SbBSe (R-3m)

SbBSe was derived from NbBSe (R-3m; itself a constructed crystal) by replacing Nb by Sb.

The geometry is from r2SCAN+rVV10 (our DFT code, 500 eV cutoff) under symmetry constraints. Single-point runs followed with RPA@r2SCAN (VASP). Values from rVV10 (our DFT code) follow a separate relaxation.

Computing times, on virtual CPUs of a shared Intel Xeon server
Method | k-points | One run
r2SCAN+rVV10 (our DFT code) | 12×12×12 | 3.6 min on 2 CPUs
r2SCAN+rVV10 (VASP) | 12×12×12 | not given
rVV10 (our DFT code) | 12×12×12 | 3.4 min on 1 CPU
r2SCAN (our DFT code) | 12×12×12 | 3.5 min on 1 CPU
MS-B86bl (VASP) | 12×12×12 | not given
HSE06 (our DFT code) | 10×10×10 | 2.6 min on 12 CPUs
HSEsol (our DFT code) | 10×10×10 | 2.4 min on 12 CPUs
RPA@r2SCAN (VASP) | n/a | not given
One run is the wall time to compute the 6-atom cell from scratch, at fixed geometry with those k-points, plus any analysis of its bands, orbitals and charges, which differs between methods. The RPA's time for a cell covers about twenty starts of its program, on the primitive cell and several k-meshes, which count as one run.

The RPA's numerical error is about 5 meV per atom in a crystal with a clear gap and 15 in one without, or at times three times that, so it doesn't resolve smaller differences. The density of states is a broadened average over interpolated bands, and can be 20% or more from the value at the Fermi level itself.

data_SbBSe
_symmetry_space_group_name_H-M 'R-3m'
_symmetry_Int_Tables_number 166
_cell_length_a 3.478
_cell_length_b 3.478
_cell_length_c 32.786
_cell_angle_alpha 90
_cell_angle_beta 90
_cell_angle_gamma 120
loop_
_atom_site_label
_atom_site_fract_x
_atom_site_fract_y
_atom_site_fract_z
B1 0 0 0.3353
Se1 0 0 0.2139
Sb1 0 0 0.0643

Formation energy (eV/atom): r2SCAN+rVV10 gives 0.500, rVV10 gives 0.541, RPA@r2SCAN gives 0.469
Volume per atom (Å³): r2SCAN+rVV10 gives 19.08, rVV10 gives 19.79
Density of states at E_F (states/eV per atom): r2SCAN+rVV10 gives 0.13, rVV10 gives 0.15

It has no band gap in r2SCAN+rVV10, and the states at the Fermi level are mainly Se p and B p. It has none in HSE06 or HSEsol either.

In r2SCAN+rVV10 it is unstable against its elements.